Relaxed structures from a DFT study of atomic O adsorbed on Rh(111) precovered with 5.1 O per nm²

They can include metastable forms and reference structures, such as a clean host or a free molecule. Learned potentials proposed many of the starting structures, and made any amorphous part.

A slab (O8Rh100), relaxed in rev-vdW-DF2 with the first 50 atoms held:
108
Lattice="13.4753 0 0 -6.7377 11.67 0 0 0 22.5" pbc="T T F"
Rh 0 1.556 6
Rh 2.695 1.556 6
Rh 5.39 1.556 6
Rh 8.085 1.556 6
Rh 10.78 1.556 6
Rh -1.347 3.89 6
Rh 1.348 3.89 6
Rh 4.043 3.89 6
Rh 6.738 3.89 6
Rh 9.433 3.89 6
Rh -2.695 6.224 6
Rh 0 6.224 6
Rh 2.695 6.224 6
Rh 5.39 6.224 6
Rh 8.085 6.224 6
Rh -4.043 8.558 6
Rh -1.347 8.558 6
Rh 1.348 8.558 6
Rh 4.043 8.558 6
Rh 6.738 8.558 6
Rh -5.39 10.892 6
Rh -2.695 10.892 6
Rh 0 10.892 6
Rh 2.695 10.892 6
Rh 5.39 10.892 6
Rh 1.348 0.778 8.2
Rh 4.043 0.778 8.2
Rh 6.738 0.778 8.2
Rh 9.433 0.778 8.2
Rh 12.128 0.778 8.2
Rh 0 3.112 8.2
Rh 2.695 3.112 8.2
Rh 5.39 3.112 8.2
Rh 8.085 3.112 8.2
Rh 10.78 3.112 8.2
Rh -1.347 5.446 8.2
Rh 1.348 5.446 8.2
Rh 4.043 5.446 8.2
Rh 6.738 5.446 8.2
Rh 9.433 5.446 8.2
Rh -2.695 7.78 8.2
Rh 0 7.78 8.2
Rh 2.695 7.78 8.2
Rh 5.39 7.78 8.2
Rh 8.085 7.78 8.2
Rh -4.043 10.114 8.2
Rh -1.347 10.114 8.2
Rh 1.348 10.114 8.2
Rh 4.043 10.114 8.2
Rh 6.738 10.114 8.2
Rh -0.002 0.009 10.346
Rh 1.348 2.334 10.322
Rh 8.083 4.672 10.322
Rh 10.771 4.665 10.346
Rh -2.697 9.337 10.322
Rh 2.692 9.334 10.32
Rh 1.354 11.667 10.343
Rh 5.372 0 10.36
Rh -1.348 2.348 10.387
Rh 4.035 2.337 10.406
Rh 6.732 2.341 10.361
Rh 9.419 2.331 10.388
Rh 0.006 4.668 10.358
Rh 2.691 4.662 10.352
Rh 5.396 4.671 10.351
Rh -4.035 6.992 10.399
Rh -1.343 7.017 10.36
Rh 1.347 7.008 10.405
Rh 4.035 7.007 10.354
Rh 6.735 6.998 10.406
Rh -5.384 9.323 10.358
Rh 5.385 9.33 10.363
Rh 0.003 9.352 10.398
Rh -4.059 11.667 10.399
Rh 4.049 11.664 10.387
Rh 10.777 1.557 12.535
Rh 2.732 1.534 12.6
Rh 8.099 1.516 12.583
Rh -0.032 1.597 12.596
Rh 5.374 1.582 12.615
Rh 9.411 3.849 12.598
Rh -1.393 3.899 12.587
Rh 1.346 3.87 12.584
Rh 4.109 3.895 12.591
Rh 6.749 3.913 12.587
Rh -2.672 6.211 12.575
Rh 0.021 6.221 12.61
Rh 2.654 6.168 12.597
Rh 5.352 6.282 12.596
Rh 8.08 6.271 12.6
Rh -4.026 8.509 12.6
Rh 1.304 8.54 12.599
Rh 6.723 8.54 12.609
Rh -1.315 8.605 12.597
Rh 4.016 8.567 12.581
Rh -5.426 10.873 12.577
Rh -2.761 10.9 12.602
Rh -0.003 10.931 12.572
Rh 2.73 10.898 12.599
Rh 5.409 10.931 12.59
O 6.733 0.796 13.848
O 1.361 2.312 13.81
O 8.097 4.695 13.813
O -1.347 5.442 13.848
O 4.034 5.45 13.848
O -2.697 9.335 13.822
O 2.666 9.334 13.812
O 6.714 10.113 13.85

A slab (O8Rh100), relaxed in rev-vdW-DF2 with the first 50 atoms held:
108
Lattice="13.4753 0 0 -6.7377 11.67 0 0 0 22.5" pbc="T T F"
Rh 0 1.556 6
Rh 2.695 1.556 6
Rh 5.39 1.556 6
Rh 8.085 1.556 6
Rh 10.78 1.556 6
Rh -1.347 3.89 6
Rh 1.348 3.89 6
Rh 4.043 3.89 6
Rh 6.738 3.89 6
Rh 9.433 3.89 6
Rh -2.695 6.224 6
Rh 0 6.224 6
Rh 2.695 6.224 6
Rh 5.39 6.224 6
Rh 8.085 6.224 6
Rh -4.043 8.558 6
Rh -1.347 8.558 6
Rh 1.348 8.558 6
Rh 4.043 8.558 6
Rh 6.738 8.558 6
Rh -5.39 10.892 6
Rh -2.695 10.892 6
Rh 0 10.892 6
Rh 2.695 10.892 6
Rh 5.39 10.892 6
Rh 1.348 0.778 8.2
Rh 4.043 0.778 8.2
Rh 6.738 0.778 8.2
Rh 9.433 0.778 8.2
Rh 12.128 0.778 8.2
Rh 0 3.112 8.2
Rh 2.695 3.112 8.2
Rh 5.39 3.112 8.2
Rh 8.085 3.112 8.2
Rh 10.78 3.112 8.2
Rh -1.347 5.446 8.2
Rh 1.348 5.446 8.2
Rh 4.043 5.446 8.2
Rh 6.738 5.446 8.2
Rh 9.433 5.446 8.2
Rh -2.695 7.78 8.2
Rh 0 7.78 8.2
Rh 2.695 7.78 8.2
Rh 5.39 7.78 8.2
Rh 8.085 7.78 8.2
Rh -4.043 10.114 8.2
Rh -1.347 10.114 8.2
Rh 1.348 10.114 8.2
Rh 4.043 10.114 8.2
Rh 6.738 10.114 8.2
Rh -0.004 0.013 10.348
Rh 1.349 2.332 10.32
Rh 5.393 4.671 10.312
Rh 10.775 4.663 10.347
Rh -2.695 9.34 10.32
Rh 2.693 9.336 10.319
Rh -1.362 11.667 10.347
Rh 10.785 0.003 10.403
Rh -1.351 2.347 10.399
Rh 4.047 2.328 10.408
Rh 6.736 2.336 10.38
Rh 9.424 2.327 10.351
Rh 0.006 4.665 10.354
Rh 2.703 4.659 10.368
Rh 8.083 4.666 10.378
Rh -4.027 7 10.373
Rh -1.345 7.015 10.359
Rh 1.336 7.007 10.382
Rh 4.036 6.999 10.374
Rh 6.738 7.009 10.392
Rh -5.383 9.329 10.357
Rh 5.383 9.336 10.361
Rh 0 9.354 10.398
Rh -4.061 11.665 10.399
Rh 1.357 11.666 10.369
Rh 2.641 6.197 12.513
Rh 8.14 6.254 12.526
Rh 2.728 1.529 12.6
Rh 5.367 1.517 12.601
Rh 10.816 1.534 12.602
Rh -0.024 1.609 12.609
Rh -1.34 3.925 12.572
Rh 1.398 3.898 12.589
Rh 4.066 3.905 12.587
Rh 6.729 3.949 12.582
Rh 9.376 3.889 12.595
Rh -2.714 6.186 12.599
Rh 0.005 6.237 12.612
Rh 5.384 6.284 12.608
Rh -4.021 8.511 12.594
Rh 1.289 8.548 12.604
Rh 4.031 8.508 12.602
Rh -1.323 8.6 12.594
Rh 6.725 8.551 12.608
Rh 2.738 10.846 12.58
Rh -5.419 10.868 12.575
Rh -2.767 10.894 12.608
Rh 0.002 10.925 12.575
Rh 5.414 10.935 12.601
Rh 8.07 1.552 12.69
O 1.372 2.336 13.813
O 9.525 2.371 13.841
O 5.386 4.714 13.826
O -1.352 5.46 13.85
O -2.704 9.327 13.828
O 2.677 9.292 13.818
O 6.66 0.742 13.887
O 6.73 10.113 13.856

A slab (O8Rh100), relaxed in rev-vdW-DF2 with the first 50 atoms held:
108
Lattice="13.4753 0 0 -6.7377 11.67 0 0 0 22.5" pbc="T T F"
Rh 0 1.556 6
Rh 2.695 1.556 6
Rh 5.39 1.556 6
Rh 8.085 1.556 6
Rh 10.78 1.556 6
Rh -1.347 3.89 6
Rh 1.348 3.89 6
Rh 4.043 3.89 6
Rh 6.738 3.89 6
Rh 9.433 3.89 6
Rh -2.695 6.224 6
Rh 0 6.224 6
Rh 2.695 6.224 6
Rh 5.39 6.224 6
Rh 8.085 6.224 6
Rh -4.043 8.558 6
Rh -1.347 8.558 6
Rh 1.348 8.558 6
Rh 4.043 8.558 6
Rh 6.738 8.558 6
Rh -5.39 10.892 6
Rh -2.695 10.892 6
Rh 0 10.892 6
Rh 2.695 10.892 6
Rh 5.39 10.892 6
Rh 1.348 0.778 8.2
Rh 4.043 0.778 8.2
Rh 6.738 0.778 8.2
Rh 9.433 0.778 8.2
Rh 12.128 0.778 8.2
Rh 0 3.112 8.2
Rh 2.695 3.112 8.2
Rh 5.39 3.112 8.2
Rh 8.085 3.112 8.2
Rh 10.78 3.112 8.2
Rh -1.347 5.446 8.2
Rh 1.348 5.446 8.2
Rh 4.043 5.446 8.2
Rh 6.738 5.446 8.2
Rh 9.433 5.446 8.2
Rh -2.695 7.78 8.2
Rh 0 7.78 8.2
Rh 2.695 7.78 8.2
Rh 5.39 7.78 8.2
Rh 8.085 7.78 8.2
Rh -4.043 10.114 8.2
Rh -1.347 10.114 8.2
Rh 1.348 10.114 8.2
Rh 4.043 10.114 8.2
Rh 6.738 10.114 8.2
Rh 2.697 0 10.323
Rh 9.43 2.334 10.319
Rh 12.122 2.331 10.348
Rh -1.352 7.005 10.343
Rh 4.042 7.001 10.318
Rh 9.433 6.994 10.348
Rh -0.012 9.345 10.35
Rh 0 0.014 10.386
Rh 5.382 0.003 10.406
Rh 8.081 0.007 10.353
Rh 1.352 2.336 10.357
Rh 4.039 2.329 10.351
Rh 6.744 2.337 10.351
Rh 0.006 4.686 10.37
Rh 2.697 4.672 10.402
Rh 5.386 4.674 10.355
Rh 8.081 4.664 10.405
Rh 10.784 4.651 10.379
Rh 1.359 7.014 10.385
Rh 6.735 7 10.36
Rh -5.388 9.347 10.35
Rh -2.704 9.341 10.402
Rh 2.694 9.325 10.373
Rh 5.395 9.33 10.391
Rh 4.031 11.664 10.391
Rh -2.69 6.159 12.521
Rh 5.392 10.896 12.534
Rh 2.693 1.539 12.586
Rh 10.766 1.519 12.597
Rh -0.046 1.572 12.588
Rh 5.451 1.566 12.59
Rh 8.102 1.582 12.584
Rh 4.002 3.833 12.597
Rh -1.326 3.935 12.59
Rh 1.377 3.896 12.604
Rh 6.704 3.948 12.595
Rh 9.436 3.928 12.599
Rh 2.705 6.197 12.594
Rh 5.378 6.236 12.583
Rh 8.059 6.2 12.612
Rh 0.004 6.258 12.575
Rh -4.023 8.512 12.596
Rh -1.423 8.545 12.611
Rh 4.069 8.556 12.602
Rh 6.773 8.598 12.591
Rh -5.425 10.929 12.598
Rh -2.662 10.861 12.595
Rh 2.716 10.851 12.569
Rh -0.013 10.969 12.62
Rh 1.316 8.58 12.693
O 9.447 2.363 13.815
O -0.005 3.125 13.838
O 5.38 3.119 13.848
O 4.045 7.002 13.829
O 8.083 7.775 13.846
O -4.028 11.646 13.805
O -0.124 7.736 13.862
O 1.349 10.243 13.856

A slab (O8Rh100), relaxed in rev-vdW-DF2 with the first 50 atoms held:
108
Lattice="13.4753 0 0 -6.7377 11.67 0 0 0 22.5" pbc="T T F"
Rh 0 1.556 6
Rh 2.695 1.556 6
Rh 5.39 1.556 6
Rh 8.085 1.556 6
Rh 10.78 1.556 6
Rh -1.347 3.89 6
Rh 1.348 3.89 6
Rh 4.043 3.89 6
Rh 6.738 3.89 6
Rh 9.433 3.89 6
Rh -2.695 6.224 6
Rh 0 6.224 6
Rh 2.695 6.224 6
Rh 5.39 6.224 6
Rh 8.085 6.224 6
Rh -4.043 8.558 6
Rh -1.347 8.558 6
Rh 1.348 8.558 6
Rh 4.043 8.558 6
Rh 6.738 8.558 6
Rh -5.39 10.892 6
Rh -2.695 10.892 6
Rh 0 10.892 6
Rh 2.695 10.892 6
Rh 5.39 10.892 6
Rh 1.348 0.778 8.2
Rh 4.043 0.778 8.2
Rh 6.738 0.778 8.2
Rh 9.433 0.778 8.2
Rh 12.128 0.778 8.2
Rh 0 3.112 8.2
Rh 2.695 3.112 8.2
Rh 5.39 3.112 8.2
Rh 8.085 3.112 8.2
Rh 10.78 3.112 8.2
Rh -1.347 5.446 8.2
Rh 1.348 5.446 8.2
Rh 4.043 5.446 8.2
Rh 6.738 5.446 8.2
Rh 9.433 5.446 8.2
Rh -2.695 7.78 8.2
Rh 0 7.78 8.2
Rh 2.695 7.78 8.2
Rh 5.39 7.78 8.2
Rh 8.085 7.78 8.2
Rh -4.043 10.114 8.2
Rh -1.347 10.114 8.2
Rh 1.348 10.114 8.2
Rh 4.043 10.114 8.2
Rh 6.738 10.114 8.2
Rh -0.001 0.011 10.345
Rh 1.349 2.334 10.323
Rh 6.733 2.337 10.324
Rh 2.69 4.667 10.347
Rh 10.778 4.667 10.332
Rh -2.698 9.335 10.322
Rh 2.695 9.335 10.321
Rh 5.381 0.004 10.373
Rh 8.088 0.005 10.37
Rh -1.345 2.347 10.39
Rh 4.038 2.344 10.401
Rh 9.428 2.344 10.388
Rh 0.008 4.669 10.354
Rh 5.397 4.669 10.355
Rh 8.076 4.67 10.356
Rh -4.038 7.002 10.392
Rh -1.355 7.003 10.388
Rh 1.349 7.004 10.399
Rh 4.041 7.01 10.361
Rh 6.735 7.004 10.397
Rh -5.385 9.325 10.358
Rh -0.001 9.334 10.374
Rh 5.385 9.332 10.362
Rh -4.055 11.667 10.398
Rh 4.047 11.666 10.386
Rh 10.785 1.567 12.534
Rh 0.004 10.899 12.497
Rh 2.721 1.533 12.613
Rh 5.341 1.542 12.61
Rh 8.13 1.543 12.603
Rh -0.031 1.594 12.6
Rh -1.347 3.884 12.588
Rh 1.346 3.867 12.58
Rh 4.05 3.929 12.569
Rh 6.73 3.863 12.58
Rh 9.425 3.883 12.586
Rh 0.031 6.229 12.599
Rh 2.668 6.184 12.594
Rh 5.402 6.247 12.608
Rh 8.035 6.242 12.607
Rh 1.308 8.528 12.596
Rh 6.729 8.53 12.606
Rh -4.015 8.566 12.587
Rh -1.325 8.577 12.597
Rh 4.018 8.575 12.579
Rh -5.428 10.872 12.573
Rh -2.716 10.944 12.611
Rh 2.698 10.937 12.604
Rh 5.413 10.926 12.587
Rh -2.7 6.21 12.686
O 1.353 2.316 13.821
O 6.739 2.295 13.805
O 9.32 5.403 13.849
O 4.044 5.464 13.85
O -2.676 9.369 13.818
O 2.658 9.355 13.799
O 6.719 10.101 13.849
O -1.255 5.395 13.854

A slab (O9Rh100), relaxed in rev-vdW-DF2 with the first 50 atoms held:
109
Lattice="13.4753 0 0 -6.7377 11.67 0 0 0 20" pbc="T T F"
Rh 0 1.556 6
Rh 2.695 1.556 6
Rh 5.39 1.556 6
Rh 8.085 1.556 6
Rh 10.78 1.556 6
Rh -1.347 3.89 6
Rh 1.348 3.89 6
Rh 4.043 3.89 6
Rh 6.738 3.89 6
Rh 9.433 3.89 6
Rh -2.695 6.224 6
Rh 0 6.224 6
Rh 2.695 6.224 6
Rh 5.39 6.224 6
Rh 8.085 6.224 6
Rh -4.043 8.558 6
Rh -1.347 8.558 6
Rh 1.348 8.558 6
Rh 4.043 8.558 6
Rh 6.738 8.558 6
Rh -5.39 10.892 6
Rh -2.695 10.892 6
Rh 0 10.892 6
Rh 2.695 10.892 6
Rh 5.39 10.892 6
Rh 1.348 0.778 8.2
Rh 4.043 0.778 8.2
Rh 6.738 0.778 8.2
Rh 9.433 0.778 8.2
Rh 12.128 0.778 8.2
Rh 0 3.112 8.2
Rh 2.695 3.112 8.2
Rh 5.39 3.112 8.2
Rh 8.085 3.112 8.2
Rh 10.78 3.112 8.2
Rh -1.347 5.446 8.2
Rh 1.348 5.446 8.2
Rh 4.043 5.446 8.2
Rh 6.738 5.446 8.2
Rh 9.433 5.446 8.2
Rh -2.695 7.78 8.2
Rh 0 7.78 8.2
Rh 2.695 7.78 8.2
Rh 5.39 7.78 8.2
Rh 8.085 7.78 8.2
Rh -4.043 10.114 8.2
Rh -1.347 10.114 8.2
Rh 1.348 10.114 8.2
Rh 4.043 10.114 8.2
Rh 6.738 10.114 8.2
Rh 5.389 0.002 10.333
Rh 9.432 2.333 10.314
Rh 0.005 4.669 10.349
Rh 2.695 4.671 10.316
Rh -1.351 7.009 10.347
Rh -2.696 9.338 10.337
Rh 2.694 9.333 10.331
Rh 5.386 9.338 10.335
Rh 8.084 0.006 10.384
Rh 13.465 0.003 10.355
Rh -1.352 2.339 10.405
Rh 1.344 2.342 10.357
Rh 4.03 2.323 10.397
Rh 6.737 2.344 10.401
Rh 5.382 4.667 10.35
Rh 8.091 4.666 10.357
Rh 10.776 4.662 10.351
Rh -4.041 7.005 10.402
Rh 1.351 6.997 10.401
Rh 4.048 7.008 10.424
Rh 6.739 7.017 10.36
Rh -0.007 9.344 10.395
Rh -5.384 9.353 10.396
Rh -4.033 11.665 10.35
Rh 4.036 11.664 10.392
Rh 2.67 1.53 12.571
Rh 10.825 1.536 12.598
Rh -0.022 1.579 12.615
Rh 5.384 1.616 12.591
Rh 8.105 1.57 12.58
Rh 4.024 3.843 12.605
Rh -1.283 3.892 12.59
Rh 1.353 3.908 12.59
Rh 6.699 3.91 12.59
Rh 9.433 3.868 12.587
Rh -2.737 6.159 12.597
Rh 2.696 6.205 12.587
Rh 5.417 6.218 12.583
Rh 8.106 6.212 12.61
Rh -0.043 6.264 12.594
Rh -4.083 8.527 12.586
Rh 1.3 8.521 12.588
Rh -1.343 8.556 12.595
Rh 6.764 8.594 12.583
Rh -5.379 10.925 12.572
Rh 0.003 10.932 12.571
Rh 2.656 10.88 12.582
Rh 5.36 10.913 12.599
Rh 4.043 8.495 12.721
Rh -2.699 10.89 12.719
O 5.481 0.1 13.838
O 9.465 2.321 13.819
O 2.699 4.657 13.836
O -2.728 9.197 13.837
O 2.572 9.363 13.831
O 5.485 9.39 13.84
O 1.325 0.792 13.854
O -1.359 5.442 13.853
O 6.749 5.448 13.86

A slab (O9Rh100), relaxed in rev-vdW-DF2 with the first 50 atoms held:
109
Lattice="13.4753 0 0 -6.7377 11.67 0 0 0 20" pbc="T T F"
Rh 0 1.556 6
Rh 2.695 1.556 6
Rh 5.39 1.556 6
Rh 8.085 1.556 6
Rh 10.78 1.556 6
Rh -1.347 3.89 6
Rh 1.348 3.89 6
Rh 4.043 3.89 6
Rh 6.738 3.89 6
Rh 9.433 3.89 6
Rh -2.695 6.224 6
Rh 0 6.224 6
Rh 2.695 6.224 6
Rh 5.39 6.224 6
Rh 8.085 6.224 6
Rh -4.043 8.558 6
Rh -1.347 8.558 6
Rh 1.348 8.558 6
Rh 4.043 8.558 6
Rh 6.738 8.558 6
Rh -5.39 10.892 6
Rh -2.695 10.892 6
Rh 0 10.892 6
Rh 2.695 10.892 6
Rh 5.39 10.892 6
Rh 1.348 0.778 8.2
Rh 4.043 0.778 8.2
Rh 6.738 0.778 8.2
Rh 9.433 0.778 8.2
Rh 12.128 0.778 8.2
Rh 0 3.112 8.2
Rh 2.695 3.112 8.2
Rh 5.39 3.112 8.2
Rh 8.085 3.112 8.2
Rh 10.78 3.112 8.2
Rh -1.347 5.446 8.2
Rh 1.348 5.446 8.2
Rh 4.043 5.446 8.2
Rh 6.738 5.446 8.2
Rh 9.433 5.446 8.2
Rh -2.695 7.78 8.2
Rh 0 7.78 8.2
Rh 2.695 7.78 8.2
Rh 5.39 7.78 8.2
Rh 8.085 7.78 8.2
Rh -4.043 10.114 8.2
Rh -1.347 10.114 8.2
Rh 1.348 10.114 8.2
Rh 4.043 10.114 8.2
Rh 6.738 10.114 8.2
Rh 2.694 -0.001 10.318
Rh 4.04 2.327 10.346
Rh 6.748 2.331 10.349
Rh 9.432 2.334 10.317
Rh 12.121 2.331 10.347
Rh 5.385 4.672 10.349
Rh -1.347 7.002 10.322
Rh 4.041 7.015 10.347
Rh -5.392 9.343 10.345
Rh 2.698 9.335 10.344
Rh -0.003 0.008 10.394
Rh 5.385 -0.001 10.402
Rh 8.089 -0.001 10.389
Rh 10.774 0 10.382
Rh 1.354 2.33 10.356
Rh -2.688 4.658 10.396
Rh 0.007 4.682 10.355
Rh 2.697 4.674 10.4
Rh 8.083 4.662 10.4
Rh -4.035 6.986 10.355
Rh 1.357 7.015 10.395
Rh 6.728 6.995 10.36
Rh -2.711 9.331 10.394
Rh -0.016 9.335 10.351
Rh 5.398 9.335 10.383
Rh 2.696 1.537 12.584
Rh -0.053 1.559 12.586
Rh 5.454 1.56 12.583
Rh 8.102 1.573 12.592
Rh 10.752 1.571 12.583
Rh 4.004 3.824 12.588
Rh -1.316 3.887 12.569
Rh 1.367 3.881 12.607
Rh 6.703 3.941 12.592
Rh 9.423 3.941 12.597
Rh -2.676 6.173 12.596
Rh 2.652 6.204 12.589
Rh 5.365 6.227 12.58
Rh 8.074 6.198 12.604
Rh 0.034 6.268 12.595
Rh -4.069 8.535 12.573
Rh -1.415 8.565 12.598
Rh 1.321 8.577 12.568
Rh 6.79 8.567 12.576
Rh -5.425 10.929 12.592
Rh -2.667 10.868 12.595
Rh -0.033 10.918 12.6
Rh 5.428 10.916 12.585
Rh 4.085 8.539 12.705
Rh 2.701 10.873 12.675
O 9.433 2.378 13.823
O 0.005 3.107 13.845
O 5.385 3.112 13.845
O -1.35 6.997 13.821
O 1.241 10.08 13.85
O -4.031 11.65 13.808
O 4.013 6.876 13.852
O 8.085 7.762 13.852
O 4.149 10.161 13.876

A slab (O9Rh100), relaxed in rev-vdW-DF2 with the first 50 atoms held:
109
Lattice="13.4753 0 0 -6.7377 11.67 0 0 0 20" pbc="T T F"
Rh 0 1.556 6
Rh 2.695 1.556 6
Rh 5.39 1.556 6
Rh 8.085 1.556 6
Rh 10.78 1.556 6
Rh -1.347 3.89 6
Rh 1.348 3.89 6
Rh 4.043 3.89 6
Rh 6.738 3.89 6
Rh 9.433 3.89 6
Rh -2.695 6.224 6
Rh 0 6.224 6
Rh 2.695 6.224 6
Rh 5.39 6.224 6
Rh 8.085 6.224 6
Rh -4.043 8.558 6
Rh -1.347 8.558 6
Rh 1.348 8.558 6
Rh 4.043 8.558 6
Rh 6.738 8.558 6
Rh -5.39 10.892 6
Rh -2.695 10.892 6
Rh 0 10.892 6
Rh 2.695 10.892 6
Rh 5.39 10.892 6
Rh 1.348 0.778 8.2
Rh 4.043 0.778 8.2
Rh 6.738 0.778 8.2
Rh 9.433 0.778 8.2
Rh 12.128 0.778 8.2
Rh 0 3.112 8.2
Rh 2.695 3.112 8.2
Rh 5.39 3.112 8.2
Rh 8.085 3.112 8.2
Rh 10.78 3.112 8.2
Rh -1.347 5.446 8.2
Rh 1.348 5.446 8.2
Rh 4.043 5.446 8.2
Rh 6.738 5.446 8.2
Rh 9.433 5.446 8.2
Rh -2.695 7.78 8.2
Rh 0 7.78 8.2
Rh 2.695 7.78 8.2
Rh 5.39 7.78 8.2
Rh 8.085 7.78 8.2
Rh -4.043 10.114 8.2
Rh -1.347 10.114 8.2
Rh 1.348 10.114 8.2
Rh 4.043 10.114 8.2
Rh 6.738 10.114 8.2
Rh -1.345 2.335 10.335
Rh 4.04 2.345 10.345
Rh -0.004 4.667 10.334
Rh 9.432 6.998 10.317
Rh -2.699 9.331 10.349
Rh 2.694 9.337 10.319
Rh 5.385 9.336 10.345
Rh 0.006 0.007 10.352
Rh 2.696 0.001 10.403
Rh 5.384 0.005 10.354
Rh 1.351 2.339 10.39
Rh 6.727 2.328 10.361
Rh 9.442 2.322 10.358
Rh 2.697 4.667 10.361
Rh 5.399 4.665 10.39
Rh 8.086 4.673 10.351
Rh 10.784 4.66 10.426
Rh -1.352 6.998 10.404
Rh 1.355 6.996 10.4
Rh 4.044 7.007 10.351
Rh 6.735 7.01 10.4
Rh -5.385 9.329 10.357
Rh 0.01 9.332 10.35
Rh 1.342 11.664 10.402
Rh 4.046 11.659 10.399
Rh 2.653 1.532 12.591
Rh 8.065 1.53 12.608
Rh 10.793 1.513 12.585
Rh 0.031 1.56 12.593
Rh 5.356 1.57 12.582
Rh 1.319 3.896 12.569
Rh 6.785 3.897 12.58
Rh 9.402 3.867 12.582
Rh -2.724 6.232 12.588
Rh 2.728 6.212 12.568
Rh 5.409 6.239 12.606
Rh -0.012 6.283 12.59
Rh 8.033 6.263 12.601
Rh -4.055 8.544 12.586
Rh 1.356 8.528 12.606
Rh -1.297 8.578 12.587
Rh 4.019 8.581 12.58
Rh 6.676 8.56 12.59
Rh -2.737 10.829 12.592
Rh -5.376 10.879 12.613
Rh -0.04 10.946 12.599
Rh 2.671 10.937 12.603
Rh 5.412 10.884 12.566
Rh -1.422 3.926 12.726
Rh 4.037 3.892 12.705
O 12.126 2.22 13.835
O 0.079 4.756 13.825
O 9.403 7.003 13.829
O 2.684 9.368 13.816
O 6.733 10.109 13.85
O 4.013 2.229 13.854
O 8.076 3.091 13.861
O 4.048 5.532 13.878
O -1.359 10.123 13.854
